Relaxed structures from a DFT study of ZnMe2 adsorbed on hydroxylated monoclinic ZrO2(-111), with 4.5 bridging OH per nm²

They can include metastable forms and reference structures, such as a clean host or a free molecule. Learned potentials proposed many of the starting structures, and made any amorphous part.

A slab (C2H18O78ZnZr36), relaxed in r2SCAN+rVV10 with the first 45 atoms held:
135
Lattice="11.9703 0 0 -4.9808 11.1149 0 0 0 31" pbc="T T F"
H 0.136 2.003 5.001
H 6.455 5.707 5.001
H 0.808 9.414 5
H 7.439 2.711 5.131
H 1.79 6.416 5.131
H -3.862 10.115 5.135
O -0.314 2.757 5.399
O 6.005 6.461 5.4
O 0.357 10.167 5.4
O 7.946 3.331 5.665
O 2.297 7.037 5.664
O -3.355 10.739 5.665
O 10.665 0.424 6.316
O 5.014 4.129 6.315
O -0.636 7.834 6.316
O 4.149 0.677 6.63
O 8.146 0.699 6.563
Zr 9.684 2.355 6.648
O -1.501 4.382 6.631
O 2.496 4.404 6.561
Zr 4.033 6.059 6.648
O -3.155 8.109 6.562
O 4.819 8.087 6.63
Zr -1.617 9.764 6.647
Zr 3.741 2.632 7.046
Zr -1.91 6.337 7.046
Zr 4.411 10.042 7.046
Zr 6.226 0.108 7.101
Zr 0.575 3.813 7.1
Zr 6.894 7.518 7.101
O 1.75 2.014 7.175
O 8.07 5.719 7.178
O 2.42 9.424 7.178
Zr 0.501 0.4 7.405
Zr 6.821 4.106 7.405
Zr 1.17 7.811 7.405
O 5.89 2.14 7.743
O 0.24 5.845 7.743
O 6.559 9.55 7.743
O -0.659 2.231 8.026
O 5.661 5.936 8.027
O 0.011 9.641 8.027
O 8.57 3.07 8.241
O 2.919 6.775 8.241
O -2.731 10.48 8.24
O 3.793 3.01 8.981
O -1.86 6.7 8.994
O 4.472 10.428 8.991
O 6.686 0.186 9.311
O 1.024 3.904 9.312
O 7.356 7.597 9.327
O 0.239 0.312 9.545
O 6.569 4.024 9.542
O 0.911 7.723 9.544
Zr 5.561 2.026 9.836
Zr -0.093 5.736 9.846
Zr 6.227 9.444 9.862
O 4.251 0.465 10.033
O 4.919 7.878 10.024
O -1.408 4.167 10.052
Zr -0.274 2.335 10.161
Zr 6.041 6.041 10.171
Zr 0.39 9.744 10.168
Zr 8.616 3.546 10.283
Zr 2.969 7.265 10.257
Zr -2.68 10.957 10.253
O 9.748 1.731 10.445
O 4.085 5.443 10.398
O -1.566 9.127 10.398
Zr 8.432 0.154 10.584
Zr 2.775 3.876 10.571
Zr -2.877 7.561 10.596
O 1.794 1.871 10.857
O 8.099 5.556 10.916
O 2.455 9.287 10.884
O 7.291 1.988 11.088
O 1.649 5.703 11.11
O -3.996 9.399 11.112
O 4.569 2.956 11.41
O -1.097 6.603 11.45
O 5.213 10.306 11.464
O -0.185 2.843 12.183
O 6.086 6.496 12.198
O 0.423 10.165 12.187
O 3.334 7.356 12.393
O -2.31 11.061 12.388
O 8.914 3.634 12.505
O 8.113 0.052 12.69
O 2.455 3.748 12.667
O -3.217 7.445 12.697
Zr 1.552 1.757 13.003
Zr 2.177 9.184 13.026
Zr 7.822 5.477 13.064
O 0.251 0.174 13.241
Zr 7.684 2.019 13.34
Zr 2.15 5.794 13.325
O 0.944 7.582 13.324
Zr -3.561 9.481 13.329
Zr 4.566 3.245 13.358
Zr -1.059 6.974 13.39
Zr 5.258 10.687 13.43
O 6.596 3.849 13.544
O 5.702 1.428 13.585
O 9.823 1.631 13.835
Zr -1.224 3.614 13.763
O 0.211 5.199 13.837
O 4.18 5.217 13.801
Zr 4.968 7.272 13.784
O -1.473 8.915 13.799
O 6.475 8.891 13.767
Zr -0.698 10.942 13.771
O 3.297 1.776 14.147
O -2.323 5.442 14.095
O 3.98 9.177 14.097
O 0.481 2.53 14.698
O 1.092 10.061 14.75
O 6.675 6.325 14.777
O 3.042 6.854 15.039
O -2.686 10.544 15.014
H 1.651 10.73 15.172
H 6.427 5.574 15.327
H 1.825 0.167 15.419
O 7.784 1.702 15.419
H 0.936 2.967 15.422
H 2.598 7.611 15.439
Zn 9.869 1.654 15.909
H 6.148 10.395 15.879
H 7.054 1.909 16.006
H -1 4.345 16.069
C 10.204 3.618 16.377
H 9.281 4.191 16.483
C 5.423 10.956 16.488
H 4.571 10.291 16.649
H -1.431 3.358 17.39
H 5.935 11.062 17.45

A slab (C2H18O78ZnZr36), relaxed in r2SCAN+rVV10 with the first 45 atoms held:
135
Lattice="11.9703 0 0 -4.9808 11.1149 0 0 0 31" pbc="T T F"
H 0.136 2.003 5.001
H 6.455 5.707 5.001
H 0.808 9.414 5
H 7.439 2.711 5.131
H 1.79 6.416 5.131
H -3.862 10.115 5.135
O -0.314 2.757 5.399
O 6.005 6.461 5.4
O 0.357 10.167 5.4
O 7.946 3.331 5.665
O 2.297 7.037 5.664
O -3.355 10.739 5.665
O 10.665 0.424 6.316
O 5.014 4.129 6.315
O -0.636 7.834 6.316
O 4.149 0.677 6.63
O 8.146 0.699 6.563
Zr 9.684 2.355 6.648
O -1.501 4.382 6.631
O 2.496 4.404 6.561
Zr 4.033 6.059 6.648
O -3.155 8.109 6.562
O 4.819 8.087 6.63
Zr -1.617 9.764 6.647
Zr 3.741 2.632 7.046
Zr -1.91 6.337 7.046
Zr 4.411 10.042 7.046
Zr 6.226 0.108 7.101
Zr 0.575 3.813 7.1
Zr 6.894 7.518 7.101
O 1.75 2.014 7.175
O 8.07 5.719 7.178
O 2.42 9.424 7.178
Zr 0.501 0.4 7.405
Zr 6.821 4.106 7.405
Zr 1.17 7.811 7.405
O 5.89 2.14 7.743
O 0.24 5.845 7.743
O 6.559 9.55 7.743
O -0.659 2.231 8.026
O 5.661 5.936 8.027
O 0.011 9.641 8.027
O 8.57 3.07 8.241
O 2.919 6.775 8.241
O -2.731 10.48 8.24
O 3.795 3.013 8.979
O -1.86 6.701 8.993
O 4.473 10.428 8.992
O 6.687 0.186 9.311
O 1.024 3.904 9.31
O 7.355 7.597 9.328
O 0.238 0.313 9.545
O 6.569 4.024 9.543
O 0.911 7.724 9.544
Zr 5.561 2.027 9.836
Zr -0.093 5.736 9.845
Zr 6.227 9.444 9.862
O 4.251 0.464 10.026
O -1.409 4.167 10.049
O 4.92 7.877 10.023
Zr -0.275 2.336 10.163
Zr 6.04 6.04 10.174
Zr 0.389 9.745 10.168
Zr 8.618 3.545 10.283
Zr 2.97 7.266 10.257
Zr -2.679 10.96 10.251
O 9.75 1.729 10.447
O 4.086 5.442 10.4
O -1.567 9.127 10.401
Zr 8.433 0.152 10.585
Zr 2.774 3.875 10.568
Zr -2.878 7.561 10.595
O 1.794 1.873 10.853
O 8.098 5.555 10.918
O 2.455 9.289 10.883
O 7.295 1.987 11.085
O 1.649 5.705 11.107
O -3.996 9.402 11.11
O 4.557 2.943 11.409
O -1.102 6.601 11.447
O 5.214 10.299 11.469
O -0.183 2.847 12.184
O 6.08 6.496 12.207
O 0.427 10.172 12.187
O 3.331 7.36 12.39
O -2.301 11.069 12.384
O 8.936 3.633 12.507
O 8.115 0.052 12.693
O 2.453 3.752 12.665
O -3.217 7.453 12.695
Zr 1.556 1.764 13.001
Zr 2.181 9.185 13.025
Zr 7.82 5.469 13.063
O 0.253 0.18 13.22
Zr 7.686 2.022 13.335
Zr 2.144 5.798 13.317
O 0.94 7.588 13.313
Zr -3.554 9.492 13.317
Zr 4.566 3.254 13.356
Zr -1.063 6.979 13.385
Zr 5.266 10.69 13.433
O 6.588 3.85 13.455
O 5.705 1.433 13.596
O 9.827 1.626 13.842
Zr -1.224 3.619 13.767
O 0.202 5.206 13.83
O 4.176 5.229 13.78
Zr 4.965 7.258 13.795
O -1.474 8.92 13.804
O 6.496 8.909 13.828
Zr -0.693 10.951 13.771
O 3.299 1.78 14.145
O -2.334 5.457 14.108
O 3.991 9.166 14.091
O 0.485 2.532 14.695
O 6.693 6.313 14.776
O 1.094 10.057 14.751
O 3.028 6.852 15.034
O -2.691 10.55 15.013
H 1.644 10.724 15.188
H 7.198 6.902 15.345
H 1.822 0.177 15.413
O 7.784 1.766 15.418
H 0.933 2.949 15.434
H 2.582 7.606 15.436
Zn 9.853 1.674 15.916
H 6.161 10.447 15.92
H 7.065 2.022 16
H -0.981 4.361 16.061
C 10.223 3.636 16.375
H 9.302 4.21 16.493
C 5.399 10.978 16.512
H 4.554 10.295 16.626
H -1.399 3.369 17.382
H 5.866 11.08 17.497

A slab (C2H18O78ZnZr36), relaxed in r2SCAN+rVV10 with the first 45 atoms held:
135
Lattice="11.9703 0 0 -4.9808 11.1149 0 0 0 31" pbc="T T F"
H 0.136 2.003 5.001
H 6.455 5.707 5.001
H 0.808 9.414 5
H 7.439 2.711 5.131
H 1.79 6.416 5.131
H -3.862 10.115 5.135
O -0.314 2.757 5.399
O 6.005 6.461 5.4
O 0.357 10.167 5.4
O 7.946 3.331 5.665
O 2.297 7.037 5.664
O -3.355 10.739 5.665
O 10.665 0.424 6.316
O 5.014 4.129 6.315
O -0.636 7.834 6.316
O 4.149 0.677 6.63
O 8.146 0.699 6.563
Zr 9.684 2.355 6.648
O -1.501 4.382 6.631
O 2.496 4.404 6.561
Zr 4.033 6.059 6.648
O -3.155 8.109 6.562
O 4.819 8.087 6.63
Zr -1.617 9.764 6.647
Zr 3.741 2.632 7.046
Zr -1.91 6.337 7.046
Zr 4.411 10.042 7.046
Zr 6.226 0.108 7.101
Zr 0.575 3.813 7.1
Zr 6.894 7.518 7.101
O 1.75 2.014 7.175
O 8.07 5.719 7.178
O 2.42 9.424 7.178
Zr 0.501 0.4 7.405
Zr 6.821 4.106 7.405
Zr 1.17 7.811 7.405
O 5.89 2.14 7.743
O 0.24 5.845 7.743
O 6.559 9.55 7.743
O -0.659 2.231 8.026
O 5.661 5.936 8.027
O 0.011 9.641 8.027
O 8.57 3.07 8.241
O 2.919 6.775 8.241
O -2.731 10.48 8.24
O 3.803 3.012 8.99
O -1.853 6.711 8.985
O 4.46 10.406 8.99
O 6.683 0.19 9.322
O 1.038 3.903 9.319
O 7.345 7.607 9.317
O 0.238 0.31 9.542
O 6.556 4.017 9.548
O 0.92 7.723 9.545
Zr -0.099 5.735 9.835
Zr 6.231 9.444 9.847
Zr 5.559 2.031 9.861
O 4.248 0.466 10.024
O -1.4 4.17 10.028
O 4.916 7.873 10.05
Zr -0.283 2.334 10.167
Zr 6.048 6.038 10.18
Zr 0.388 9.746 10.171
Zr 8.616 3.551 10.258
Zr 2.979 7.267 10.273
Zr -2.682 10.963 10.257
O 9.735 1.72 10.399
O 4.085 5.438 10.443
O -1.563 9.14 10.399
Zr 8.422 0.156 10.587
Zr 2.788 3.845 10.578
Zr -2.877 7.573 10.58
O 1.779 1.867 10.875
O 8.12 5.574 10.858
O 2.445 9.273 10.904
O 7.301 1.99 11.109
O 1.646 5.704 11.118
O -4 9.405 11.11
O -1.075 6.644 11.425
O 5.209 10.307 11.44
O 4.538 2.892 11.464
O -0.247 2.77 12.186
O 6.127 6.498 12.195
O 0.433 10.208 12.198
O 8.975 3.648 12.391
O -2.319 11.055 12.393
O 3.279 7.376 12.491
O 8.079 0.043 12.686
O 2.432 3.735 12.672
O -3.193 7.449 12.668
Zr 1.504 1.765 13.021
Zr 7.857 5.46 13.019
Zr 2.175 9.202 13.06
Zr 2.034 5.739 13.233
O 0.266 0.171 13.3
Zr 7.73 2.073 13.332
O 6.557 3.864 13.253
Zr -3.514 9.492 13.33
Zr 4.573 3.275 13.434
Zr -1.082 6.948 13.376
Zr 5.25 10.687 13.381
O 0.953 7.56 13.495
O 0.108 5.133 13.649
O 5.794 1.472 13.772
O 9.82 1.514 13.79
Zr -1.367 3.529 13.773
O 4.037 5.311 13.836
Zr 5.084 7.352 13.807
O -1.47 8.915 13.806
O 6.502 8.924 13.786
Zr -0.688 10.973 13.785
O 3.299 1.768 14.104
O -2.329 5.458 14.127
O 3.974 9.189 14.136
O 6.813 6.284 14.658
O 0.394 2.593 14.752
O 1.014 10.019 14.779
O 8.624 3.132 15.019
O -2.625 10.556 15.033
H 0.932 3.202 15.272
H 0.759 9.271 15.33
H 1.908 0.195 15.435
H 8.176 3.868 15.45
H 6.81 6.218 15.614
H 5.689 3.347 15.746
H 1.344 6.618 15.65
O 4.571 7.029 15.831
Zn 3.654 5.124 15.891
C 1.753 5.742 16.165
H 4.085 7.759 16.225
H 0.937 5.024 16.265
C 4.869 3.645 16.417
H 4.366 2.726 16.722
H 1.956 6.106 17.183
H 5.396 4.026 17.3

A slab (C2H18O78ZnZr36), relaxed in r2SCAN+rVV10 with the first 45 atoms held:
135
Lattice="11.9703 0 0 -4.9808 11.1149 0 0 0 31" pbc="T T F"
H 0.136 2.003 5.001
H 6.455 5.707 5.001
H 0.808 9.414 5
H 7.439 2.711 5.131
H 1.79 6.416 5.131
H -3.862 10.115 5.135
O -0.314 2.757 5.399
O 6.005 6.461 5.4
O 0.357 10.167 5.4
O 7.946 3.331 5.665
O 2.297 7.037 5.664
O -3.355 10.739 5.665
O 10.665 0.424 6.316
O 5.014 4.129 6.315
O -0.636 7.834 6.316
O 4.149 0.677 6.63
O 8.146 0.699 6.563
Zr 9.684 2.355 6.648
O -1.501 4.382 6.631
O 2.496 4.404 6.561
Zr 4.033 6.059 6.648
O -3.155 8.109 6.562
O 4.819 8.087 6.63
Zr -1.617 9.764 6.647
Zr 3.741 2.632 7.046
Zr -1.91 6.337 7.046
Zr 4.411 10.042 7.046
Zr 6.226 0.108 7.101
Zr 0.575 3.813 7.1
Zr 6.894 7.518 7.101
O 1.75 2.014 7.175
O 8.07 5.719 7.178
O 2.42 9.424 7.178
Zr 0.501 0.4 7.405
Zr 6.821 4.106 7.405
Zr 1.17 7.811 7.405
O 5.89 2.14 7.743
O 0.24 5.845 7.743
O 6.559 9.55 7.743
O -0.659 2.231 8.026
O 5.661 5.936 8.027
O 0.011 9.641 8.027
O 8.57 3.07 8.241
O 2.919 6.775 8.241
O -2.731 10.48 8.24
O 3.795 3.013 8.979
O -1.86 6.701 8.993
O 4.473 10.428 8.992
O 6.687 0.186 9.311
O 1.024 3.905 9.31
O 7.355 7.597 9.328
O 0.239 0.313 9.545
O 6.569 4.024 9.543
O 0.911 7.724 9.544
Zr 5.561 2.027 9.836
Zr -0.093 5.736 9.845
Zr 6.227 9.444 9.861
O 4.251 0.464 10.025
O -1.409 4.167 10.048
O 4.92 7.877 10.023
Zr -0.274 2.336 10.163
Zr 6.04 6.04 10.174
Zr 0.389 9.745 10.168
Zr 8.618 3.545 10.283
Zr 2.97 7.266 10.257
Zr -2.679 10.96 10.251
O 9.75 1.729 10.447
O 4.086 5.442 10.4
O -1.566 9.128 10.402
Zr 8.433 0.153 10.585
Zr 2.775 3.875 10.569
Zr -2.878 7.561 10.595
O 1.794 1.873 10.853
O 8.098 5.555 10.918
O 2.455 9.289 10.883
O 7.295 1.987 11.085
O 1.649 5.705 11.107
O -3.997 9.402 11.11
O 4.557 2.942 11.41
O -1.101 6.601 11.447
O 5.214 10.298 11.468
O -0.183 2.849 12.183
O 6.08 6.496 12.207
O 0.427 10.173 12.187
O 3.331 7.36 12.389
O -2.302 11.068 12.384
O 8.936 3.633 12.507
O 8.116 0.052 12.693
O 2.453 3.752 12.666
O -3.216 7.453 12.695
Zr 1.556 1.764 13
Zr 2.181 9.185 13.025
Zr 7.82 5.469 13.063
O 0.253 0.18 13.22
Zr 7.686 2.022 13.336
Zr 2.144 5.799 13.317
O 0.94 7.588 13.314
Zr -3.555 9.492 13.317
Zr 4.567 3.254 13.357
Zr -1.062 6.98 13.386
Zr 5.266 10.69 13.431
O 6.588 3.85 13.456
O 5.706 1.433 13.598
O 9.829 1.626 13.841
Zr -1.223 3.618 13.766
O 0.202 5.206 13.831
O 4.176 5.229 13.78
Zr 4.965 7.258 13.795
O -1.474 8.92 13.805
O 6.496 8.91 13.828
Zr -0.693 10.95 13.77
O 3.299 1.779 14.145
O -2.333 5.457 14.108
O 3.991 9.166 14.091
O 0.485 2.531 14.696
O 6.694 6.315 14.776
O 1.095 10.059 14.75
O 3.029 6.853 15.034
O -2.695 10.548 15.013
H 1.645 10.73 15.18
H 7.198 6.906 15.343
H 1.815 0.174 15.412
O 7.787 1.763 15.417
H 0.938 2.958 15.426
H 2.583 7.608 15.435
Zn 9.86 1.673 15.916
H 6.153 10.439 15.922
H 7.07 2.017 16.002
H -0.984 4.362 16.062
C 10.224 3.635 16.378
H 9.301 4.204 16.496
C 5.398 10.976 16.516
H 4.549 10.298 16.633
H -1.396 3.369 17.385
H 5.869 11.078 17.499

A slab (C2H18O78ZnZr36), relaxed in r2SCAN+rVV10 with the first 45 atoms held:
135
Lattice="11.9703 0 0 -4.9808 11.1149 0 0 0 31" pbc="T T F"
H 0.136 2.003 5.001
H 6.455 5.707 5.001
H 0.808 9.414 5
H 7.439 2.711 5.131
H 1.79 6.416 5.131
H -3.862 10.115 5.135
O -0.314 2.757 5.399
O 6.005 6.461 5.4
O 0.357 10.167 5.4
O 7.946 3.331 5.665
O 2.297 7.037 5.664
O -3.355 10.739 5.665
O 10.665 0.424 6.316
O 5.014 4.129 6.315
O -0.636 7.834 6.316
O 4.149 0.677 6.63
O 8.146 0.699 6.563
Zr 9.684 2.355 6.648
O -1.501 4.382 6.631
O 2.496 4.404 6.561
Zr 4.033 6.059 6.648
O -3.155 8.109 6.562
O 4.819 8.087 6.63
Zr -1.617 9.764 6.647
Zr 3.741 2.632 7.046
Zr -1.91 6.337 7.046
Zr 4.411 10.042 7.046
Zr 6.226 0.108 7.101
Zr 0.575 3.813 7.1
Zr 6.894 7.518 7.101
O 1.75 2.014 7.175
O 8.07 5.719 7.178
O 2.42 9.424 7.178
Zr 0.501 0.4 7.405
Zr 6.821 4.106 7.405
Zr 1.17 7.811 7.405
O 5.89 2.14 7.743
O 0.24 5.845 7.743
O 6.559 9.55 7.743
O -0.659 2.231 8.026
O 5.661 5.936 8.027
O 0.011 9.641 8.027
O 8.57 3.07 8.241
O 2.919 6.775 8.241
O -2.731 10.48 8.24
O 3.797 3.025 8.991
O -1.849 6.717 8.989
O 4.473 10.439 8.987
O 6.679 0.199 9.313
O 1.042 3.902 9.319
O 7.357 7.604 9.316
O 0.242 0.314 9.542
O 6.562 4.024 9.545
O 0.912 7.725 9.548
Zr -0.083 5.733 9.845
Zr 5.546 2.041 9.863
Zr 6.226 9.441 9.852
O 4.24 0.461 10.004
O -1.404 4.168 10.004
O 4.91 7.882 9.99
Zr -0.271 2.338 10.139
Zr 6.038 6.045 10.171
Zr 0.388 9.755 10.163
Zr 8.619 3.555 10.261
Zr 2.969 7.274 10.257
Zr -2.68 10.958 10.257
O 9.757 1.733 10.442
O 4.096 5.441 10.426
O -1.558 9.128 10.418
Zr 8.423 0.164 10.575
Zr 2.797 3.86 10.608
Zr -2.876 7.563 10.585
O 1.782 1.871 10.877
O 8.108 5.573 10.881
O 2.443 9.309 10.876
O 7.306 1.994 11.087
O 1.663 5.699 11.115
O -4.005 9.395 11.11
O -1.114 6.568 11.449
O 4.518 2.86 11.472
O 5.208 10.3 11.456
O -0.19 2.885 12.161
O 6.124 6.61 12.171
O 0.444 10.262 12.188
O 8.999 3.655 12.432
O 3.343 7.422 12.379
O -2.32 11.042 12.382
O 8.122 0.086 12.692
O 2.444 3.751 12.728
O -3.204 7.449 12.696
Zr 1.568 1.761 13.011
Zr 7.843 5.486 13.013
Zr 2.189 9.214 13.03
O 6.548 3.904 13.097
O 0.247 0.207 13.227
O 0.933 7.594 13.227
Zr 7.752 2.105 13.309
Zr 2.134 5.821 13.302
Zr -3.559 9.492 13.318
Zr -1.055 6.959 13.386
Zr 5.252 10.732 13.396
Zr 4.586 3.3 13.46
Zr -1.241 3.562 13.704
O 4.196 5.296 13.662
Zr 4.976 7.3 13.751
O -1.479 8.915 13.791
Zr -0.693 10.918 13.78
O 5.835 1.479 13.866
O 9.812 1.616 13.915
O 0.21 5.208 13.86
O 6.492 8.943 13.866
O 3.325 1.711 14.084
O -2.321 5.419 14.12
O 3.99 9.216 14.113
O 0.433 2.564 14.74
O 6.698 6.258 14.737
O 1.032 9.942 14.728
O 3.033 6.859 15.008
O -2.693 10.534 15.017
O 7.973 3.012 15.208
H 0.951 3.175 15.275
H 7.204 6.801 15.349
H 1.837 0.164 15.431
H 7.564 3.867 15.388
H 1.471 10.485 15.401
H 2.59 7.59 15.455
H 3.806 3.54 15.886
H 5.218 4.612 15.889
Zn 6.094 2.038 16.004
C 4.866 3.618 16.172
H 7.714 0.078 16.619
C 6.847 0.572 17.078
H 4.816 3.631 17.267
H 1.173 10.915 17.421
H 7.241 1.055 17.978
